Relaxed structures: C2/m TaSb2(001) on Imma Zn2SnO4(100) [spinel (110)]

6 cells of TaSb2(001) on 2 of Zn2SnO4(100), with [1-10] along [011]; the film is strained by −0.9% and −3.4% in the plane and +1.5% along its normal. The learned potential PET-MAD placed the film on the substrate, for up to three pairs of terminations. DFT then relaxed up to 6 Å on each side of the interface, with the rest of the substrate held and the rest of the film rigid, and the same atoms of each slab alone.

The interface (128 O, 48 Sb, 32 Sn, 24 Ta and 64 Zn atoms), relaxed in r2SCAN+rVV10:
296
Lattice="6.236 8.6596 0 -6.236 8.6596 0 0 0 53.76" pbc="T T F"
O -0.198 6.796 7.301
O -0.198 15.455 7.301
O 0.669 1.798 7.495
O 0.669 10.458 7.495
Sn -6.098 8.655 7.934
Sn 0.138 8.655 7.934
Zn 0.736 5.498 8.09
Zn 0.736 14.158 8.09
O -1.482 8.602 9.093
O 4.754 8.602 9.093
O 1.516 4.312 9.218
O -4.58 8.512 9.197
O 1.656 8.512 9.197
Zn -4.588 10.564 9.177
Zn 1.648 10.564 9.177
O 1.516 12.971 9.218
O -1.518 4.628 9.286
O -1.518 13.288 9.286
Zn -1.608 6.718 9.386
Zn 4.628 6.718 9.386
O -3.202 10.971 10.529
O 3.034 10.971 10.529
O 0.119 2.265 10.649
Sn -3.102 4.346 10.581
Zn -1.551 9.839 10.595
Zn 4.685 9.839 10.595
O 0.119 10.924 10.649
Sn -3.102 13.005 10.581
Sn -0.035 4.283 10.7
O -0.06 6.345 10.731
O -3.046 6.373 10.732
O 3.19 6.373 10.732
Sn -0.035 12.943 10.7
O -0.06 15.005 10.731
Zn -4.68 7.447 10.759
Zn 1.556 7.447 10.759
O 1.583 4.298 12.031
O 1.583 12.958 12.031
O -1.594 4.304 12.073
O -1.594 12.963 12.073
Zn 1.571 2.182 12.162
Zn -1.556 6.451 12.209
Zn 1.571 10.842 12.162
Zn -1.556 15.111 12.209
O -1.563 8.648 12.265
O 4.673 8.648 12.265
O -4.673 8.707 12.296
O 1.563 8.707 12.296
Sn 0 0 13.663
O 0.106 2.038 13.663
Zn -1.559 3.108 13.663
Zn 1.559 5.552 13.663
O -3.013 6.622 13.663
O -0.106 6.622 13.663
O 3.224 6.622 13.663
Sn -3.118 8.66 13.663
Sn 0 8.66 13.663
Sn 3.118 8.66 13.663
O -3.224 10.698 13.663
O 0.106 10.698 13.663
O 3.012 10.698 13.663
Zn -1.559 11.768 13.663
Zn 1.559 14.211 13.663
O -0.106 15.281 13.663
O -4.677 8.665 15.062
O -1.559 8.654 15.062
O 1.559 8.665 15.062
O 4.677 8.654 15.062
Zn 1.559 2.165 15.159
Zn -1.559 6.495 15.159
Zn 4.677 6.495 15.159
Zn 1.559 10.825 15.159
O -1.559 4.335 15.256
O 1.559 4.324 15.256
O -1.559 12.995 15.256
O 1.559 12.984 15.256
O 0.106 2.292 16.655
Sn -3.118 4.33 16.655
Sn 0 4.33 16.655
Sn 3.118 4.33 16.655
O -3.013 6.368 16.655
O -0.105 6.368 16.655
O 3.224 6.368 16.655
Zn -4.677 7.438 16.655
Zn 1.559 7.438 16.655
Zn -1.559 9.882 16.655
Zn 4.677 9.882 16.655
O -3.224 10.951 16.655
O 0.105 10.951 16.655
O 3.013 10.951 16.655
Sn 0 12.989 16.655
O -0.105 15.027 16.655
O -1.559 4.335 18.054
O 1.559 4.324 18.054
O -1.559 12.995 18.054
O 1.559 12.984 18.054
Zn 1.559 2.165 18.151
Zn -1.559 6.495 18.151
Zn 4.677 6.495 18.151
O -4.677 8.665 18.248
O -1.559 8.654 18.248
O 1.559 8.665 18.248
O 4.677 8.654 18.248
Zn 1.559 10.825 18.151
Sn 0 0 19.648
O 0.106 2.038 19.648
Zn -1.559 3.108 19.648
Zn 1.559 5.552 19.648
O -3.013 6.622 19.648
O -0.106 6.622 19.648
O 3.224 6.622 19.648
Sn -3.118 8.66 19.648
Sn 0 8.66 19.648
Sn 3.118 8.66 19.648
O -3.224 10.698 19.648
O 0.106 10.698 19.648
O 3.012 10.698 19.648
Zn -1.559 11.768 19.648
Zn 1.559 14.211 19.648
O -0.106 15.281 19.648
O -4.677 8.665 21.047
O -1.559 8.654 21.047
O 1.559 8.665 21.047
O 4.677 8.654 21.047
Zn 1.559 2.165 21.144
Zn -1.559 6.495 21.144
Zn 4.677 6.495 21.144
Zn 1.559 10.825 21.144
O -1.559 4.335 21.241
O 1.559 4.324 21.241
O -1.559 12.995 21.241
O 1.559 12.984 21.241
O 0.106 2.292 22.64
Sn -3.118 4.33 22.64
Sn 0 4.33 22.64
Sn 3.118 4.33 22.64
O -3.013 6.368 22.64
O -0.105 6.368 22.64
O 3.224 6.368 22.64
Zn -4.677 7.438 22.64
Zn 1.559 7.438 22.64
Zn -1.559 9.882 22.64
Zn 4.677 9.882 22.64
O -3.224 10.951 22.64
O 0.105 10.951 22.64
O 3.013 10.951 22.64
Sn 0 12.989 22.64
O -0.105 15.027 22.64
O -1.559 4.335 24.039
O 1.559 4.324 24.039
O -1.559 12.995 24.039
O 1.559 12.984 24.039
Zn 1.559 2.165 24.136
Zn -1.559 6.495 24.136
Zn 4.677 6.495 24.136
Zn 1.559 10.825 24.136
O -4.677 8.665 24.233
O -1.559 8.654 24.233
O 1.559 8.665 24.233
O 4.677 8.654 24.233
Sn 0 0 25.632
O 0.106 2.038 25.632
Zn -1.559 3.108 25.632
Zn 1.559 5.552 25.632
O -3.013 6.622 25.632
O -0.106 6.622 25.632
O 3.224 6.622 25.632
Sn -3.118 8.66 25.632
Sn 0 8.66 25.632
Sn 3.118 8.66 25.632
O -3.224 10.698 25.632
O 0.106 10.698 25.632
O 3.012 10.698 25.632
Zn -1.559 11.768 25.632
Zn 1.559 14.211 25.632
O -0.106 15.281 25.632
Zn -1.532 6.397 27.036
O -1.558 8.623 27.019
O 1.56 8.645 27.034
O 4.682 8.627 27.019
O -4.679 8.682 27.007
Zn 1.559 10.885 27.047
Zn 1.536 2.256 27.063
Zn -1.567 15.113 27.113
O -1.505 4.34 27.245
O -1.577 13.005 27.241
O 1.53 12.991 27.193
O 1.544 4.411 27.349
O -2.961 6.385 28.454
Zn -1.639 9.854 28.543
O -3.265 10.964 28.535
O 3.043 10.97 28.474
O 0.09 2.312 28.608
Sn -3.135 4.36 28.63
Zn -4.637 7.392 28.581
Zn 4.665 9.878 28.616
O 0.044 10.882 28.584
Sn -0.004 12.96 28.647
O -0.099 15.017 28.637
Sn -0.017 4.356 28.746
Sn -3.099 12.994 28.717
O -0.073 6.414 28.79
O 3.282 6.358 28.775
Zn 1.637 7.493 28.79
Zn 1.611 10.54 29.776
Zn -1.582 7.026 29.855
Zn -4.712 10.455 29.853
O 1.547 12.83 29.919
O -1.599 4.252 30
Zn 4.87 6.93 30.008
O -1.54 12.766 30.018
O -4.648 8.566 30.092
O 1.573 4.216 30.197
O 4.421 8.778 30.185
O 1.611 8.69 30.319
O -1.765 9.013 30.396
Zn -1.413 11.031 31.043
O -3.022 6.56 31.094
O -3.317 10.882 31.511
O 2.539 10.932 31.635
Zn -1.851 3.264 31.668
Sn -3.487 8.527 31.713
Sn 3.062 8.822 31.735
Sb 2.14 3.923 32.229
Sb -0.082 1.403 32.335
Sb 0.803 11.772 32.416
O 2.044 6.815 32.475
Sb -2.761 5.464 32.739
Sb -0.496 8.26 32.713
Sb -0.989 15.136 32.686
Ta 2.645 6.214 34.089
Ta 4.496 8.966 34.324
Ta 0.285 3.272 34.353
Ta -2.697 7.686 34.438
Ta -0.649 10.44 34.485
Ta 1.32 13.48 34.47
Sb -0.315 5.974 34.915
Sb 1.739 8.871 35.025
Sb -3.502 10.358 34.96
Sb 3.731 11.725 35.007
Sb -1.454 13.096 34.961
Sb 0.69 16.168 35.01
Sb -0.132 1.46 36.573
Sb 1.952 4.341 36.571
Sb -3.21 5.81 36.59
Sb 4.071 7.202 36.586
Sb -1.14 8.649 36.644
Sb 0.934 11.544 36.614
Ta -0.854 4.152 37.172
Ta 1.258 7.021 37.16
Ta -3.967 8.515 37.195
Ta 3.323 9.903 37.19
Ta -1.898 11.34 37.204
Ta 0.194 14.268 37.158
Sb -0.54 6.128 39.189
Sb 1.538 9.015 39.189
Sb -3.658 10.458 39.189
Sb 3.617 11.902 39.189
Sb -1.58 13.345 39.189
Sb 0.499 16.231 39.189
Sb 0.333 3.285 39.687
Sb 2.412 6.172 39.687
Sb -2.785 7.615 39.687
Sb 4.49 9.058 39.687
Sb -0.706 10.501 39.687
Sb 1.372 13.388 39.687
Ta -1.443 2.386 41.688
Ta 0.635 5.272 41.688
Ta -4.561 6.716 41.688
Ta 2.714 8.159 41.688
Ta -2.483 9.602 41.688
Ta -0.404 12.489 41.688
Sb -2.212 5.094 42.247
Sb -0.133 7.981 42.247
Sb -5.33 9.424 42.247
Sb 1.946 10.867 42.247
Sb -3.251 12.31 42.247
Sb -1.172 15.197 42.247
Sb 0.182 3.418 43.967
Sb 2.261 6.305 43.967
Sb -2.936 7.748 43.967
Sb 4.339 9.191 43.967
Sb -0.857 10.635 43.967
Sb 1.221 13.521 43.967
Ta -0.601 6.133 44.408
Ta 1.478 9.02 44.408
Ta -3.719 10.463 44.408
Ta 3.556 11.906 44.408
Ta -1.64 13.349 44.408
Ta 0.438 16.236 44.408
Sb -2.054 4.984 46.486
Sb 0.024 7.871 46.486
Sb -5.172 9.314 46.486
Sb 2.103 10.758 46.486
Sb -3.094 12.201 46.486
Sb -1.015 15.087 46.486

The strained slab of C2/m TaSb2(001) alone (48 Sb and 24 Ta atoms), relaxed in r2SCAN+rVV10:
72
Lattice="6.236 8.6596 0 -6.236 8.6596 0 0 0 28" pbc="T T F"
Sb -1.115 2.007 7.024
Sb 1.22 5.048 6.989
Sb 0.008 12.161 7.02
Sb -2.884 5.607 7.053
Sb -0.816 8.352 7.098
Sb 4.525 6.894 7.196
Ta 0.364 3.297 9.032
Ta 2.522 6.239 9.045
Ta -2.725 7.607 8.988
Ta -0.743 10.417 9.018
Ta 1.464 13.478 8.986
Ta 4.475 8.977 9.063
Sb -0.402 6.029 9.427
Sb -3.541 10.31 9.442
Sb 3.719 11.787 9.432
Sb -1.449 13.214 9.427
Sb 1.675 8.889 9.494
Sb 0.672 16.12 9.471
Sb 2.003 4.345 11.148
Sb 0.935 11.546 11.116
Sb -0.116 1.422 11.154
Sb -3.193 5.79 11.16
Sb 4.059 7.212 11.247
Sb -1.168 8.623 11.191
Ta -0.818 4.113 11.623
Ta 0.217 14.248 11.647
Ta 1.234 7.045 11.691
Ta -3.979 8.491 11.709
Ta 3.311 9.92 11.687
Ta -1.874 11.329 11.655
Sb -0.534 6.12 13.705
Sb 1.544 9.006 13.705
Sb -3.652 10.45 13.705
Sb 3.623 11.893 13.705
Sb -1.574 13.336 13.705
Sb 0.505 16.223 13.705
Sb 0.339 3.276 14.203
Sb 2.418 6.163 14.203
Sb -2.779 7.606 14.203
Sb 4.496 9.049 14.203
Sb -0.7 10.493 14.203
Sb 1.378 13.379 14.203
Ta -1.437 2.377 16.204
Ta 0.641 5.264 16.204
Ta -4.555 6.707 16.204
Ta 2.72 8.15 16.204
Ta -2.477 9.594 16.204
Ta -0.398 12.48 16.204
Sb -2.206 5.085 16.763
Sb -0.127 7.972 16.763
Sb -5.324 9.415 16.763
Sb 1.952 10.858 16.763
Sb -3.245 12.302 16.763
Sb -1.166 15.188 16.763
Sb 0.188 3.41 18.483
Sb 2.267 6.296 18.483
Sb -2.93 7.739 18.483
Sb 4.345 9.183 18.483
Sb -0.851 10.626 18.483
Sb 1.227 13.513 18.483
Ta -0.595 6.124 18.924
Ta 1.484 9.011 18.924
Ta -3.713 10.454 18.924
Ta 3.562 11.897 18.924
Ta -1.634 13.341 18.924
Ta 0.444 16.227 18.924
Sb -2.049 4.976 21.003
Sb 0.03 7.862 21.003
Sb -5.167 9.306 21.003
Sb 2.109 10.749 21.003
Sb -3.088 12.192 21.003
Sb -1.009 15.079 21.003
